Relaxed crystal structures

ReN (P63/mmc), relaxed in r2SCAN:
{"group": "P6_3/mmc", "cell": {"a": 2.766, "c": 5.882}, "sites": [["Re", "2a", 0, 0, 0], ["N", "2c", "1/3", "2/3", 0.25]]}
